Relaxed structures from a DFT study of HF adsorbed on bare IrO2(110)

They can include metastable forms and reference structures, such as a clean host or a free molecule. Learned potentials proposed many of the starting structures, and made any amorphous part.

A slab (1 F, 1 H, 36 Ir and 72 O atoms), relaxed in r2SCAN+rVV10 with the first 36 atoms held:
110
Lattice="11.395 0 0 -4.3741 10.5221 0 0 0 26" pbc="T T F"
O 0 0 5
O 8.767 1.754 5
O 6.139 3.507 5
O 3.51 5.261 5
O 0.882 7.015 5
O -1.746 8.768 5
O 2.398 0.747 6.21
Ir 4.383 0.877 6.21
Ir 10.081 0.877 6.21
O 6.369 1.006 6.21
O -0.23 2.501 6.21
Ir 1.755 2.631 6.21
Ir 7.453 2.631 6.21
O 3.741 2.76 6.21
O 8.537 4.255 6.21
Ir -0.873 4.384 6.21
Ir 4.824 4.384 6.21
O 1.113 4.513 6.21
O 5.908 6.008 6.21
Ir 2.196 6.138 6.21
Ir 7.894 6.138 6.21
O -1.516 6.267 6.21
O 3.28 7.762 6.21
Ir -0.432 7.891 6.21
Ir 5.266 7.891 6.21
O 7.251 8.021 6.21
O 0.652 9.516 6.21
Ir -3.06 9.645 6.21
Ir 2.638 9.645 6.21
O 4.623 9.774 6.21
O 0 0 7.419
O 8.767 1.754 7.419
O 6.139 3.507 7.419
O 3.51 5.261 7.419
O 0.882 7.015 7.419
O -1.746 8.768 7.419
O 4.245 0.669 8.126
O 1.623 2.425 8.124
O -0.989 4.218 8.129
O 7.746 5.916 8.12
O 5.157 7.721 8.129
O 2.498 9.444 8.124
O 6.737 1.562 9.286
Ir 3.028 1.689 9.345
O 4.112 3.313 9.28
Ir 0.401 3.443 9.34
O 1.484 5.069 9.28
Ir 9.157 5.204 9.341
O -1.151 6.824 9.276
Ir 6.546 6.946 9.341
O 7.625 8.572 9.28
Ir 3.907 8.706 9.34
O 4.993 10.331 9.276
Ir 1.279 10.459 9.345
O 1.942 0.065 9.446
Ir 8.722 1.689 9.363
O -0.686 1.818 9.437
Ir 6.095 3.441 9.374
O 8.081 3.57 9.433
Ir 3.468 5.194 9.362
O 5.451 5.325 9.428
Ir 0.837 6.949 9.367
O 2.824 7.08 9.441
Ir -1.789 8.704 9.367
O 0.196 8.832 9.441
Ir 6.977 10.456 9.367
O 4.436 0.956 10.568
O 1.808 2.711 10.56
O -0.816 4.469 10.554
O 7.88 6.117 10.563
O 5.322 7.977 10.554
O 2.691 9.725 10.56
O 8.675 1.591 11.312
O 6.039 3.358 11.343
O 3.397 5.116 11.312
O 0.779 6.872 11.317
O -1.844 8.621 11.318
O 6.929 10.373 11.317
O 2.3 0.601 12.516
Ir 4.285 0.729 12.475
Ir 9.993 0.721 12.548
O -0.327 2.358 12.51
Ir 1.655 2.48 12.462
Ir 7.392 2.461 12.54
O 8.446 4.096 12.465
Ir -0.977 4.239 12.452
Ir 4.691 4.263 12.54
O 5.796 5.864 12.465
Ir 2.086 5.997 12.548
Ir 7.787 5.978 12.512
O 3.185 7.618 12.511
Ir 5.17 7.74 12.452
O 0.554 9.37 12.516
Ir 2.537 9.495 12.463
O 6.275 0.857 12.631
O 3.639 2.615 12.631
O 1.007 4.368 12.607
O -1.625 6.119 12.586
Ir -0.537 7.743 12.551
O 7.156 7.863 12.585
Ir -3.157 9.491 12.55
O 4.529 9.621 12.607
O 8.7 1.622 13.708
O 3.413 5.149 13.707
O 0.797 6.895 13.71
O -1.818 8.66 13.711
O 6.943 10.398 13.71
O 6.052 3.378 13.824
H 6.503 4.051 14.368
F 7.63 5.744 14.425

A slab (1 F, 1 H, 36 Ir and 72 O atoms), relaxed in r2SCAN+rVV10 with the first 36 atoms held:
110
Lattice="11.395 0 0 -4.3741 10.5221 0 0 0 26" pbc="T T F"
O 0 0 5
O 8.767 1.754 5
O 6.139 3.507 5
O 3.51 5.261 5
O 0.882 7.015 5
O -1.746 8.768 5
O 2.398 0.747 6.21
Ir 4.383 0.877 6.21
Ir 10.081 0.877 6.21
O 6.369 1.006 6.21
O -0.23 2.501 6.21
Ir 1.755 2.631 6.21
Ir 7.453 2.631 6.21
O 3.741 2.76 6.21
O 8.537 4.255 6.21
Ir -0.873 4.384 6.21
Ir 4.824 4.384 6.21
O 1.113 4.513 6.21
O 5.908 6.008 6.21
Ir 2.196 6.138 6.21
Ir 7.894 6.138 6.21
O -1.516 6.267 6.21
O 3.28 7.762 6.21
Ir -0.432 7.891 6.21
Ir 5.266 7.891 6.21
O 7.251 8.021 6.21
O 0.652 9.516 6.21
Ir -3.06 9.645 6.21
Ir 2.638 9.645 6.21
O 4.623 9.774 6.21
O 0 0 7.419
O 8.767 1.754 7.419
O 6.139 3.507 7.419
O 3.51 5.261 7.419
O 0.882 7.015 7.419
O -1.746 8.768 7.419
O 4.236 0.656 8.121
O 1.646 2.459 8.129
O -1.013 4.183 8.124
O 7.754 5.93 8.127
O 5.133 7.685 8.124
O 2.521 9.479 8.129
O 6.733 1.563 9.278
Ir 3.035 1.685 9.341
O 4.115 3.311 9.278
Ir 0.396 3.445 9.34
O 1.482 5.07 9.278
Ir 9.164 5.198 9.345
O -1.148 6.823 9.283
Ir 6.538 6.95 9.345
O 7.622 8.574 9.283
Ir 3.911 8.704 9.34
O 4.994 10.33 9.278
Ir 1.273 10.465 9.341
O 1.94 0.064 9.431
Ir 8.722 1.688 9.367
O -0.687 1.819 9.44
Ir 6.096 3.443 9.367
O 8.081 3.571 9.444
Ir 3.466 5.194 9.367
O 5.452 5.326 9.444
Ir 0.837 6.95 9.362
O 2.824 7.079 9.44
Ir -1.791 8.702 9.374
O 0.196 8.831 9.431
Ir 6.978 10.456 9.362
O 4.37 0.857 10.564
O 1.811 2.717 10.555
O -0.819 4.464 10.56
O 7.946 6.217 10.569
O 5.318 7.973 10.56
O 2.695 9.73 10.555
O 8.663 1.611 11.317
O 6.039 3.359 11.318
O 3.417 5.111 11.317
O 0.79 6.852 11.311
O -1.847 8.618 11.342
O 6.905 10.375 11.311
O 2.285 0.603 12.465
Ir 4.276 0.717 12.512
Ir 9.97 0.736 12.548
O -0.327 2.357 12.51
Ir 1.659 2.478 12.452
O 8.438 4.108 12.516
Ir -0.975 4.234 12.463
O 5.81 5.862 12.516
Ir 2.107 5.982 12.548
Ir 7.794 5.99 12.475
O 3.182 7.619 12.51
Ir -0.493 7.721 12.539
Ir 5.165 7.741 12.463
O 0.56 9.357 12.465
Ir -3.195 9.524 12.539
Ir 2.533 9.499 12.452
O 6.259 0.857 12.586
Ir 7.347 2.481 12.551
O 3.644 2.602 12.587
Ir 4.726 4.23 12.551
O 1.017 4.36 12.608
O -1.611 6.117 12.632
O 7.148 7.876 12.632
O 4.516 9.629 12.608
O 8.681 1.634 13.71
O 6.066 3.4 13.711
O 3.431 5.137 13.71
O 0.815 6.883 13.707
O 6.924 10.41 13.707
O -1.834 8.638 13.824
F 4.117 0.48 14.426
H -1.382 9.314 14.364

A slab (1 F, 1 H, 36 Ir and 72 O atoms), relaxed in r2SCAN+rVV10 with the first 36 atoms held:
110
Lattice="11.395 0 0 -4.3741 10.5221 0 0 0 26" pbc="T T F"
O 0 0 5
O 8.767 1.754 5
O 6.139 3.507 5
O 3.51 5.261 5
O 0.882 7.015 5
O -1.746 8.768 5
O 2.398 0.747 6.21
Ir 4.383 0.877 6.21
Ir 10.081 0.877 6.21
O 6.369 1.006 6.21
O -0.23 2.501 6.21
Ir 1.755 2.631 6.21
Ir 7.453 2.631 6.21
O 3.741 2.76 6.21
O 8.537 4.255 6.21
Ir -0.873 4.384 6.21
Ir 4.824 4.384 6.21
O 1.113 4.513 6.21
O 5.908 6.008 6.21
Ir 2.196 6.138 6.21
Ir 7.894 6.138 6.21
O -1.516 6.267 6.21
O 3.28 7.762 6.21
Ir -0.432 7.891 6.21
Ir 5.266 7.891 6.21
O 7.251 8.021 6.21
O 0.652 9.516 6.21
Ir -3.06 9.645 6.21
Ir 2.638 9.645 6.21
O 4.623 9.774 6.21
O 0 0 7.419
O 8.767 1.754 7.419
O 6.139 3.507 7.419
O 3.51 5.261 7.419
O 0.882 7.015 7.419
O -1.746 8.768 7.419
O 4.256 0.68 8.124
O 1.657 2.491 8.129
O -1.007 4.182 8.121
O 7.803 5.994 8.129
O 5.133 7.698 8.124
O 2.506 9.448 8.127
O 6.744 1.569 9.285
Ir 3.035 1.697 9.34
O 4.118 3.324 9.291
Ir 0.394 3.455 9.342
O 1.48 5.079 9.298
Ir 9.178 5.197 9.342
O -1.134 6.823 9.298
Ir 6.541 6.961 9.34
O 7.627 8.585 9.291
Ir 3.914 8.714 9.345
O 4.999 10.337 9.285
Ir 1.288 10.466 9.345
O 1.949 0.073 9.429
Ir 8.728 1.696 9.364
O -0.68 1.821 9.416
Ir 6.1 3.451 9.366
O 8.082 3.579 9.416
Ir 3.47 5.206 9.366
O 5.458 5.335 9.429
Ir 0.846 6.961 9.38
O 2.83 7.09 9.444
Ir -1.781 8.71 9.366
O 0.204 8.842 9.444
Ir 6.984 10.465 9.366
O 4.437 0.96 10.56
O 1.806 2.705 10.555
O -0.912 4.326 10.565
O 7.944 6.213 10.555
O 5.322 7.972 10.56
O 2.696 9.733 10.567
O 8.685 1.631 11.317
O 6.064 3.383 11.318
O 3.444 5.137 11.317
O 0.803 6.896 11.348
O -1.834 8.659 11.317
O 6.935 10.405 11.318
O 2.306 0.619 12.536
Ir 4.293 0.74 12.465
O -0.318 2.377 12.514
Ir 1.659 2.497 12.455
O 8.456 4.126 12.514
Ir -0.951 4.266 12.519
O 1.034 4.381 12.549
O 5.825 5.874 12.536
Ir 2.144 5.978 12.545
Ir 7.807 5.997 12.455
O -1.608 6.144 12.549
Ir -0.559 7.782 12.545
Ir 5.174 7.755 12.465
Ir 2.547 9.509 12.476
Ir 9.989 0.75 12.551
O 6.28 0.876 12.585
Ir 7.371 2.497 12.551
O 3.647 2.624 12.587
Ir 4.744 4.238 12.55
O 3.196 7.63 12.568
O 7.162 7.882 12.587
O 0.563 9.388 12.568
Ir -3.164 9.515 12.55
O 4.538 9.642 12.585
O 8.673 1.613 13.71
O 6.062 3.384 13.712
O 3.446 5.128 13.713
O -1.843 8.657 13.713
O 6.937 10.403 13.712
O 0.799 6.89 13.829
F -0.893 4.353 14.44
H 0.368 6.243 14.414

A slab (1 F, 1 H, 36 Ir and 72 O atoms), relaxed in r2SCAN+rVV10 with the first 36 atoms held:
110
Lattice="11.395 0 0 -4.3741 10.5221 0 0 0 26" pbc="T T F"
O 0 0 5
O 8.767 1.754 5
O 6.139 3.507 5
O 3.51 5.261 5
O 0.882 7.015 5
O -1.746 8.768 5
O 2.398 0.747 6.21
Ir 4.383 0.877 6.21
Ir 10.081 0.877 6.21
O 6.369 1.006 6.21
O -0.23 2.501 6.21
Ir 1.755 2.631 6.21
Ir 7.453 2.631 6.21
O 3.741 2.76 6.21
O 8.537 4.255 6.21
Ir -0.873 4.384 6.21
Ir 4.824 4.384 6.21
O 1.113 4.513 6.21
O 5.908 6.008 6.21
Ir 2.196 6.138 6.21
Ir 7.894 6.138 6.21
O -1.516 6.267 6.21
O 3.28 7.762 6.21
Ir -0.432 7.891 6.21
Ir 5.266 7.891 6.21
O 7.251 8.021 6.21
O 0.652 9.516 6.21
Ir -3.06 9.645 6.21
Ir 2.638 9.645 6.21
O 4.623 9.774 6.21
O 0 0 7.419
O 8.767 1.754 7.419
O 6.139 3.507 7.419
O 3.51 5.261 7.419
O 0.882 7.015 7.419
O -1.746 8.768 7.419
O 4.252 0.679 8.127
O 1.627 2.433 8.124
O -0.971 4.247 8.129
O 7.759 5.935 8.121
O 5.176 7.748 8.129
O 2.504 9.451 8.124
O 6.745 1.569 9.284
Ir 3.033 1.698 9.344
O 4.116 3.323 9.284
Ir 0.406 3.45 9.34
O 1.489 5.077 9.29
Ir 9.16 5.209 9.343
O -1.149 6.833 9.298
Ir 6.55 6.95 9.343
O 7.632 8.577 9.297
Ir 3.912 8.714 9.34
O 4.999 10.339 9.29
Ir 1.286 10.467 9.344
O 1.95 0.073 9.444
Ir 8.73 1.696 9.366
O -0.679 1.827 9.429
Ir 6.1 3.449 9.364
O 8.087 3.575 9.417
Ir 3.472 5.205 9.366
O 5.453 5.332 9.416
Ir 0.842 6.96 9.366
O 2.83 7.089 9.429
Ir -1.782 8.714 9.38
O 0.201 8.844 9.444
Ir 6.986 10.463 9.366
O 4.442 0.965 10.566
O 1.809 2.714 10.559
O -0.823 4.459 10.555
O 7.855 6.08 10.566
O 5.315 7.966 10.555
O 2.694 9.726 10.559
O 8.681 1.636 11.318
O 6.056 3.384 11.317
O 3.435 5.136 11.318
O 0.814 6.89 11.316
O -1.826 8.649 11.348
O 6.932 10.411 11.316
Ir 4.292 0.74 12.475
O -0.323 2.372 12.535
Ir 1.664 2.493 12.465
O 8.448 4.13 12.514
Ir -0.97 4.25 12.455
O 5.827 5.879 12.514
Ir 7.815 6.019 12.52
O 3.196 7.627 12.535
Ir -0.484 7.731 12.545
Ir 5.179 7.751 12.455
Ir -3.188 9.536 12.545
Ir 2.546 9.508 12.465
O 2.308 0.619 12.566
Ir 9.977 0.746 12.55
O 6.283 0.873 12.585
Ir 7.36 2.503 12.551
O 3.651 2.629 12.585
Ir 4.742 4.25 12.551
O 1.018 4.377 12.587
Ir 2.115 5.991 12.55
O -1.595 6.135 12.55
O 7.159 7.897 12.55
O 0.568 9.383 12.566
O 4.533 9.635 12.587
O 8.682 1.635 13.711
O 6.043 3.365 13.709
O 3.433 5.137 13.711
O 0.818 6.882 13.713
O 6.923 10.411 13.713
O -1.828 8.646 13.83
F 7.87 6.102 14.441
H -2.259 8 14.416

A slab (1 F, 1 H, 36 Ir and 72 O atoms), relaxed in rev-vdW-DF2 with the first 36 atoms held:
110
Lattice="11.4679 0 0 -4.4021 10.5894 0 0 0 26.1664" pbc="T T F"
O 0 0 5.032
O 8.823 1.765 5.032
O 6.178 3.529 5.032
O 3.533 5.295 5.032
O 0.888 7.06 5.032
O -1.757 8.824 5.032
O 2.413 0.752 6.25
Ir 4.411 0.883 6.25
Ir 10.146 0.883 6.25
O 6.41 1.012 6.25
O -0.232 2.517 6.25
Ir 1.766 2.648 6.25
Ir 7.501 2.648 6.25
O 3.765 2.778 6.25
O 8.592 4.282 6.25
Ir -0.879 4.412 6.25
Ir 4.855 4.412 6.25
O 1.12 4.542 6.25
O 5.946 6.046 6.25
Ir 2.21 6.177 6.25
Ir 7.944 6.177 6.25
O -1.526 6.307 6.25
O 3.301 7.812 6.25
Ir -0.435 7.941 6.25
Ir 5.3 7.941 6.25
O 7.297 8.072 6.25
O 0.656 9.577 6.25
Ir -3.08 9.707 6.25
Ir 2.655 9.707 6.25
O 4.653 9.837 6.25
O 0 0 7.467
O 8.823 1.765 7.467
O 6.178 3.529 7.467
O 3.533 5.295 7.467
O 0.888 7.06 7.467
O -1.757 8.824 7.467
O 4.249 0.639 8.193
O 1.609 2.405 8.191
O -1.034 4.191 8.197
O 7.774 5.921 8.19
O 5.154 7.713 8.197
O 2.491 9.468 8.191
O 6.768 1.554 9.332
O 4.127 3.316 9.326
O 1.48 5.083 9.326
O -1.17 6.849 9.324
O 7.661 8.609 9.328
O 5.013 10.378 9.322
Ir 3.035 1.681 9.412
Ir 8.765 1.681 9.425
Ir 0.39 3.445 9.408
Ir 6.122 3.445 9.437
Ir 3.478 5.209 9.425
Ir 9.206 5.217 9.411
Ir 0.831 6.975 9.431
Ir 6.574 6.974 9.411
Ir -1.813 8.742 9.43
Ir 3.919 8.743 9.408
Ir 1.275 10.508 9.412
Ir 7.01 10.504 9.43
O 1.941 0.046 9.53
O -0.703 1.81 9.523
O 8.119 3.574 9.518
O 5.473 5.339 9.513
O 2.829 7.105 9.526
O 0.185 8.87 9.525
O 4.458 0.952 10.64
O 1.815 2.719 10.633
O -0.824 4.488 10.627
O 7.925 6.148 10.646
O 5.348 8.022 10.627
O 2.701 9.779 10.633
O 8.708 1.568 11.39
O 6.055 3.346 11.418
O 3.397 5.116 11.39
O 0.765 6.887 11.395
O -1.875 8.648 11.395
O 6.954 10.411 11.395
Ir -1.004 4.228 12.544
Ir 5.177 7.756 12.545
O 2.297 0.576 12.634
Ir 4.289 0.699 12.572
Ir 10.033 0.691 12.636
O -0.347 2.342 12.624
Ir 7.414 2.441 12.624
Ir 1.644 2.461 12.561
O 8.482 4.087 12.556
Ir 4.698 4.254 12.624
O 5.807 5.872 12.556
Ir 2.076 6 12.636
Ir 7.813 5.98 12.601
O 3.183 7.638 12.625
Ir -0.563 7.758 12.638
O 0.538 9.401 12.634
Ir -3.2 9.518 12.637
Ir 2.529 9.522 12.561
O 6.29 0.825 12.735
O 3.638 2.595 12.734
O 0.988 4.356 12.713
O -1.659 6.117 12.683
O 7.173 7.876 12.683
O 4.53 9.644 12.714
O 8.731 1.597 13.801
O 3.412 5.146 13.801
O 0.777 6.901 13.804
O -1.857 8.676 13.805
O 6.962 10.427 13.804
O 6.07 3.368 13.914
H 6.531 4.058 14.453
F 7.645 5.729 14.528

A slab (1 F, 1 H, 36 Ir and 72 O atoms), relaxed in vdW-DF2 with the first 36 atoms held:
110
Lattice="11.7722 0 0 -4.5189 10.8703 0 0 0 26.8606" pbc="T T F"
O 0 0 5.165
O 9.057 1.812 5.165
O 6.342 3.623 5.165
O 3.626 5.435 5.165
O 0.911 7.247 5.165
O -1.804 9.058 5.165
O 2.477 0.772 6.416
Ir 4.528 0.906 6.416
Ir 10.415 0.906 6.416
O 6.58 1.039 6.416
O -0.238 2.584 6.416
Ir 1.813 2.718 6.416
Ir 7.7 2.718 6.416
O 3.865 2.851 6.416
O 8.82 4.396 6.416
Ir -0.902 4.529 6.416
Ir 4.984 4.529 6.416
O 1.15 4.662 6.416
O 6.104 6.207 6.416
Ir 2.269 6.341 6.416
Ir 8.155 6.341 6.416
O -1.566 6.474 6.416
O 3.389 8.019 6.416
Ir -0.446 8.152 6.416
Ir 5.44 8.152 6.416
O 7.491 8.287 6.416
O 0.674 9.831 6.416
Ir -3.161 9.964 6.416
Ir 2.725 9.964 6.416
O 4.776 10.098 6.416
O 0 0 7.665
O 9.057 1.812 7.665
O 6.342 3.623 7.665
O 3.626 5.435 7.665
O 0.911 7.247 7.665
O -1.804 9.058 7.665
O 4.39 0.698 8.417
O 1.679 2.511 8.415
O -1.036 4.342 8.422
O 8.008 6.12 8.416
O 5.318 7.956 8.422
O 2.585 9.761 8.415
O 6.96 1.614 9.607
O 4.249 3.423 9.601
O 1.533 5.237 9.6
O -1.188 7.051 9.598
O 7.878 8.857 9.602
O 5.159 10.672 9.595
Ir 3.13 1.748 9.671
Ir 9.012 1.748 9.68
Ir 0.415 3.558 9.667
Ir 6.298 3.558 9.695
Ir 3.585 5.369 9.68
Ir 9.464 5.379 9.672
Ir 0.867 7.182 9.686
Ir 6.764 7.18 9.672
Ir -1.846 8.996 9.686
Ir 4.038 8.996 9.667
Ir 1.324 10.808 9.671
Ir 7.21 10.805 9.686
O 2.009 0.07 9.768
O -0.707 1.881 9.761
O 8.349 3.692 9.76
O 5.634 5.503 9.755
O 2.92 7.317 9.765
O 0.205 9.129 9.763
O 4.576 0.977 10.937
O 1.862 2.791 10.929
O -0.846 4.607 10.923
O 8.143 6.324 10.944
O 5.489 8.235 10.923
O 2.773 10.038 10.929
O 8.972 1.657 11.7
O 6.245 3.478 11.733
O 3.518 5.299 11.7
O 0.815 7.117 11.705
O -1.893 8.925 11.705
O 7.17 10.733 11.705
Ir 4.437 0.768 12.925
Ir 1.72 2.576 12.913
O 8.74 4.241 12.923
Ir -0.999 4.389 12.896
O 5.991 6.075 12.923
Ir 5.347 8.009 12.896
Ir 2.63 9.824 12.914
O 2.39 0.64 13
Ir 10.334 0.757 12.99
O -0.324 2.453 12.991
Ir 7.648 2.551 12.977
Ir 4.85 4.418 12.976
Ir 2.162 6.21 12.989
Ir 8.054 6.189 12.955
O -1.669 6.329 13.029
O 3.3 7.889 12.991
Ir -0.546 8.014 12.99
O 7.396 8.136 13.029
O 0.585 9.7 13
Ir -3.252 9.819 12.989
O 6.491 0.895 13.087
O 3.765 2.714 13.086
O 1.046 4.522 13.065
O 4.685 9.948 13.066
O 8.995 1.681 14.176
O 3.53 5.328 14.175
O 0.827 7.128 14.179
O -1.877 8.949 14.179
O 7.177 10.747 14.179
O 6.251 3.488 14.303
H 6.696 4.153 14.87
F 7.905 5.967 14.923

A slab (1 F, 1 H, 36 Ir and 72 O atoms), relaxed in RPBE with the first 36 atoms held:
110
Lattice="11.5876 0 0 -4.448 10.6999 0 0 0 26.4394" pbc="T T F"
O 0 0 5.085
O 8.915 1.784 5.085
O 6.243 3.566 5.085
O 3.569 5.35 5.085
O 0.897 7.134 5.085
O -1.776 8.916 5.085
O 2.438 0.76 6.315
Ir 4.457 0.892 6.315
Ir 10.251 0.892 6.315
O 6.477 1.023 6.315
O -0.234 2.543 6.315
Ir 1.785 2.675 6.315
Ir 7.579 2.675 6.315
O 3.804 2.807 6.315
O 8.681 4.327 6.315
Ir -0.888 4.458 6.315
Ir 4.905 4.458 6.315
O 1.132 4.589 6.315
O 6.008 6.109 6.315
Ir 2.233 6.242 6.315
Ir 8.027 6.242 6.315
O -1.542 6.373 6.315
O 3.335 7.893 6.315
Ir -0.439 8.024 6.315
Ir 5.355 8.024 6.315
O 7.373 8.157 6.315
O 0.663 9.677 6.315
Ir -3.112 9.808 6.315
Ir 2.683 9.808 6.315
O 4.701 9.939 6.315
O 0 0 7.544
O 8.915 1.784 7.544
O 6.243 3.566 7.544
O 3.569 5.35 7.544
O 0.897 7.134 7.544
O -1.776 8.916 7.544
O 4.337 0.711 8.28
O 1.668 2.495 8.278
O -1.001 4.304 8.285
O 7.895 6.044 8.281
O 5.256 7.861 8.285
O 2.561 9.631 8.278
O 6.864 1.607 9.474
Ir 3.092 1.737 9.515
Ir 8.881 1.738 9.533
O 4.195 3.388 9.469
Ir 0.419 3.52 9.512
Ir 6.21 3.519 9.547
O 1.521 5.174 9.468
Ir 3.54 5.301 9.532
Ir 9.325 5.312 9.52
O -1.158 6.959 9.466
Ir 0.865 7.086 9.537
Ir 6.671 7.083 9.52
O 7.768 8.736 9.47
Ir -1.805 8.872 9.537
Ir 3.986 8.871 9.512
O 5.09 10.524 9.463
Ir 1.314 10.655 9.515
Ir 7.108 10.653 9.537
O 1.987 0.085 9.6
O -0.685 1.867 9.593
O 8.228 3.65 9.595
O 5.556 5.432 9.589
O 2.885 7.218 9.597
O 0.213 9.001 9.595
O -0.828 4.542 10.749
O 5.408 8.112 10.749
O 4.511 0.972 10.761
O 1.837 2.754 10.754
O 8.02 6.231 10.775
O 2.734 9.887 10.754
O 8.855 1.669 11.528
O 3.488 5.253 11.528
O 0.827 7.04 11.531
O -1.838 8.822 11.53
O 7.081 10.601 11.531
O 6.172 3.461 11.56
Ir 4.391 0.792 12.714
Ir 1.716 2.573 12.703
O 8.628 4.214 12.746
Ir -0.959 4.358 12.689
O 5.924 6.019 12.747
Ir 5.289 7.921 12.689
Ir 2.614 9.706 12.703
O 2.379 0.67 12.807
Ir 10.196 0.782 12.792
O -0.294 2.454 12.8
Ir 7.553 2.547 12.782
Ir 4.798 4.386 12.782
Ir 2.153 6.149 12.792
Ir 7.952 6.13 12.765
O -1.619 6.265 12.829
O 3.275 7.804 12.8
Ir -0.512 7.926 12.791
O 7.303 8.044 12.829
O 0.602 9.586 12.807
Ir -3.176 9.703 12.791
O 6.412 0.914 12.886
O 3.727 2.705 12.885
O 1.051 4.485 12.865
O 4.634 9.826 12.866
O 8.875 1.685 13.964
O 3.494 5.276 13.963
O 0.837 7.053 13.964
O -1.822 8.848 13.963
O 7.089 10.614 13.964
O 6.17 3.458 14.092
H 6.618 4.129 14.649
F 7.837 5.957 14.711

The free adsorbate (1 F and 1 H atoms), relaxed in RPBE:
2
pbc="F F F"
F 0.462 0.054 -0.022
H -0.462 -0.054 0.022
